Relaxed structures: Fm-3m KCl(100) on Fdd2 Ba3P4(010)

7 cells of KCl(100) on 3 of Ba3P4(010), with [001] along [001]; the film is strained by +1.8% and −0.9% in the plane and +0.2% along its normal. The learned potential PET-MAD placed the film on the substrate, for up to three pairs of terminations. DFT then relaxed up to 6 Å on each side of the interface, with the rest of the substrate held and the rest of the film rigid, and the same atoms of each slab alone.

The interface (45 Ba, 42 Cl, 42 K and 60 P atoms), relaxed in r2SCAN+rVV10:
189
Lattice="6.1838 0 0 -3.0919 22.2355 0 0 0 53.76" pbc="T T F"
Ba 1.754 3.88 7.184
Ba -1.338 11.292 7.184
Ba 1.754 18.704 7.184
P 4.825 5.068 7.252
P 1.734 12.479 7.252
P -1.358 19.891 7.252
P 3.07 1.131 8.527
P -0.022 8.542 8.527
P 3.07 15.954 8.527
P -0.038 6.246 8.582
P 3.054 13.658 8.582
P -0.038 21.07 8.582
Ba 3.134 7.273 8.814
Ba 0.042 14.685 8.814
Ba -3.05 22.097 8.814
P 1.713 2.287 9.926
P 4.805 9.699 9.926
P 1.713 17.111 9.926
Ba 4.762 3.569 10.127
Ba 1.67 10.981 10.127
Ba -1.422 18.393 10.127
Ba 0.053 7.348 11.68
Ba 3.145 14.759 11.68
Ba 0.053 22.171 11.68
P 3.228 5.961 11.785
P 0.136 13.373 11.785
P 3.228 20.785 11.785
P 4.6 4.859 13.134
P 1.508 12.271 13.134
P -1.584 19.683 13.134
P 4.6 2.552 13.247
Ba 1.549 3.706 13.19
P 1.508 9.964 13.247
Ba -1.543 11.118 13.19
P -1.584 17.376 13.247
Ba 1.549 18.53 13.19
P 3.222 1.435 14.583
P 0.13 8.847 14.583
P 3.222 16.258 14.583
Ba 0.053 0.078 14.668
Ba 3.145 7.489 14.668
Ba 0.053 14.901 14.668
Ba 4.691 3.784 16.267
Ba 1.599 11.195 16.267
Ba -1.493 18.607 16.267
P 1.676 5.141 16.352
P -1.416 12.552 16.352
P 1.676 19.964 16.352
Ba 3.095 0 17.745
P 3.054 6.258 17.688
Ba 0.003 7.412 17.745
P -0.038 13.67 17.688
Ba 3.095 14.824 17.745
P 3.054 21.082 17.688
P -0.038 1.153 17.801
P 3.054 8.565 17.801
P -0.038 15.977 17.801
P 4.768 2.271 19.137
P 1.676 9.683 19.137
P -1.416 17.095 19.137
Ba 1.599 3.628 19.222
Ba -1.493 11.04 19.222
Ba 1.599 18.452 19.222
Ba 3.145 7.334 20.821
Ba 0.053 14.746 20.821
Ba -3.039 22.158 20.821
P 0.13 5.977 20.906
P 3.222 13.389 20.906
P 0.13 20.801 20.906
P 1.508 4.859 22.242
P -1.584 12.271 22.242
P 1.508 19.683 22.242
Ba 4.641 3.706 22.299
Ba 1.549 11.118 22.299
Ba -1.543 18.53 22.299
P 1.508 2.552 22.355
P 4.6 9.964 22.355
P 1.508 17.376 22.355
P 0.13 1.448 23.706
P 3.216 8.844 23.693
P 0.114 16.268 23.678
Ba 3.145 0.07 23.811
Ba 0.036 7.474 23.841
Ba 3.129 14.866 23.789
Ba -1.446 11.243 25.334
Ba 1.658 3.843 25.373
Ba 1.671 18.612 25.366
P 1.725 12.517 25.524
P -1.361 19.937 25.516
P 4.79 5.177 25.638
Ba 0.028 14.911 26.621
Ba 0.056 0.033 26.808
P 3.102 1.142 26.949
Ba 3.122 7.554 26.929
P -0.028 8.643 26.882
P 3.083 13.661 26.93
P 3.049 15.934 26.862
P 0.029 21.071 26.864
P -0.017 6.34 26.994
P 1.679 2.347 28.163
P -1.317 9.919 28.177
P 1.703 17.069 28.205
Ba 1.709 10.937 28.319
Ba -1.361 18.317 28.279
Ba 4.901 3.527 28.38
Cl -2.817 20.937 29.898
K 0.295 21.439 30.095
Cl 2.706 7.748 30.32
K -0.329 7.808 30.373
K 4.177 12.183 30.854
K 0.81 15.277 30.936
Cl 1.044 12.194 31.031
Cl -0.255 4.818 31.082
K 2.771 4.861 31.141
Cl 3.931 15.206 31.096
K 0.704 1.629 31.174
Cl 3.849 1.948 31.2
K 2.892 18.136 31.222
Cl -0.159 18.512 31.179
Cl 0.189 8.467 33.895
K 3.279 8.488 33.881
Cl 3.618 11.659 33.998
K 0.153 5.313 34.127
Cl 3.247 5.315 34.121
K 0.517 11.692 34.064
Cl 0.475 14.921 34.099
K 3.56 14.861 34.112
K -2.772 21.184 34.144
Cl 0.32 21.241 34.068
Cl 0.457 2.102 34.166
K 3.545 2.121 34.195
K 0.178 18.085 34.175
Cl 3.274 18.076 34.197
K 0.327 2.153 37.216
Cl 3.419 2.153 37.216
Cl 0.327 5.329 37.216
K 3.419 5.329 37.216
K 0.327 8.506 37.216
Cl 3.419 8.506 37.216
Cl 0.327 11.682 37.216
K 3.419 11.682 37.216
K 0.327 14.859 37.216
Cl 3.419 14.859 37.216
Cl 0.327 18.035 37.216
K 3.419 18.035 37.216
Cl -2.765 21.212 37.216
K 0.327 21.212 37.216
Cl 0.327 2.153 40.342
K 3.419 2.153 40.342
K 0.327 5.329 40.342
Cl 3.419 5.329 40.342
Cl 0.327 8.506 40.342
K 3.419 8.506 40.342
K 0.327 11.682 40.342
Cl 3.419 11.682 40.342
Cl 0.327 14.859 40.342
K 3.419 14.859 40.342
K 0.327 18.035 40.342
Cl 3.419 18.035 40.342
K -2.765 21.212 40.342
Cl 0.327 21.212 40.342
K 0.336 2.159 43.465
Cl 3.425 2.156 43.465
Cl 0.333 5.333 43.465
K 3.428 5.336 43.465
K 0.336 8.512 43.465
Cl 3.425 8.509 43.465
Cl 0.333 11.686 43.465
K 3.428 11.689 43.465
K 0.336 14.865 43.465
Cl 3.425 14.862 43.465
Cl 0.333 18.039 43.465
K 3.428 18.042 43.465
Cl -2.759 21.215 43.465
K 0.336 21.218 43.465
Cl 0.33 2.156 46.581
K 3.422 2.157 46.553
K 0.33 5.333 46.553
Cl 3.422 5.333 46.581
Cl 0.33 8.509 46.581
K 3.422 8.51 46.553
K 0.33 11.686 46.553
Cl 3.422 11.686 46.581
Cl 0.33 14.862 46.581
K 3.422 14.863 46.553
K 0.33 18.039 46.553
Cl 3.422 18.039 46.581
K -2.762 21.216 46.553
Cl 0.33 21.215 46.581

The strained slab of Fm-3m KCl(100) alone (42 Cl and 42 K atoms), relaxed in r2SCAN+rVV10:
84
Lattice="6.1838 0 0 -3.0919 22.2355 0 0 0 28.8" pbc="T T F"
K 0.336 2.178 6.63
Cl 3.429 2.178 6.603
Cl 0.34 5.354 6.599
K 3.434 5.356 6.626
K 0.333 8.533 6.631
Cl 3.426 8.528 6.605
Cl 0.334 11.707 6.601
K 3.428 11.707 6.631
K 0.338 14.886 6.626
Cl 3.429 14.883 6.606
Cl 0.336 18.06 6.599
K 3.428 18.061 6.625
Cl -2.753 21.236 6.604
K 0.341 21.239 6.63
Cl 0.336 2.173 9.719
K 3.43 2.171 9.716
K 0.335 5.334 9.711
Cl 3.427 5.342 9.716
Cl 0.334 8.519 9.717
K 3.428 8.516 9.713
K 0.337 11.697 9.715
Cl 3.427 11.697 9.717
Cl 0.333 14.874 9.715
K 3.424 14.871 9.714
K 0.334 18.052 9.709
Cl 3.425 18.05 9.714
K -2.75 21.228 9.716
Cl 0.34 21.232 9.72
K 0.332 2.164 12.837
Cl 3.424 2.164 12.837
Cl 0.332 5.34 12.837
K 3.424 5.34 12.837
K 0.332 8.517 12.837
Cl 3.424 8.517 12.837
Cl 0.332 11.694 12.837
K 3.424 11.694 12.837
K 0.332 14.87 12.837
Cl 3.424 14.87 12.837
Cl 0.332 18.046 12.837
K 3.424 18.046 12.837
Cl -2.76 21.223 12.837
K 0.332 21.223 12.837
Cl 0.332 2.164 15.962
K 3.424 2.164 15.962
K 0.332 5.34 15.962
Cl 3.424 5.34 15.962
Cl 0.332 8.517 15.962
K 3.424 8.517 15.962
K 0.332 11.694 15.962
Cl 3.424 11.694 15.962
Cl 0.332 14.87 15.962
K 3.424 14.87 15.962
K 0.332 18.046 15.962
Cl 3.424 18.046 15.962
K -2.76 21.223 15.962
Cl 0.332 21.223 15.962
K 0.341 2.171 19.085
Cl 3.43 2.168 19.085
Cl 0.338 5.344 19.085
K 3.433 5.347 19.085
K 0.341 8.524 19.085
Cl 3.43 8.521 19.085
Cl 0.338 11.697 19.085
K 3.433 11.7 19.085
K 0.341 14.877 19.085
Cl 3.43 14.874 19.085
Cl 0.338 18.05 19.085
K 3.433 18.053 19.085
Cl -2.754 21.227 19.085
K 0.341 21.23 19.085
Cl 0.335 2.167 22.201
K 3.427 2.168 22.174
K 0.335 5.345 22.174
Cl 3.427 5.344 22.201
Cl 0.335 8.521 22.201
K 3.427 8.521 22.174
K 0.335 11.697 22.174
Cl 3.427 11.697 22.201
Cl 0.335 14.873 22.201
K 3.427 14.874 22.174
Cl 3.427 18.05 22.201
K 0.335 18.05 22.174
K -2.756 21.227 22.174
Cl 0.335 21.226 22.201
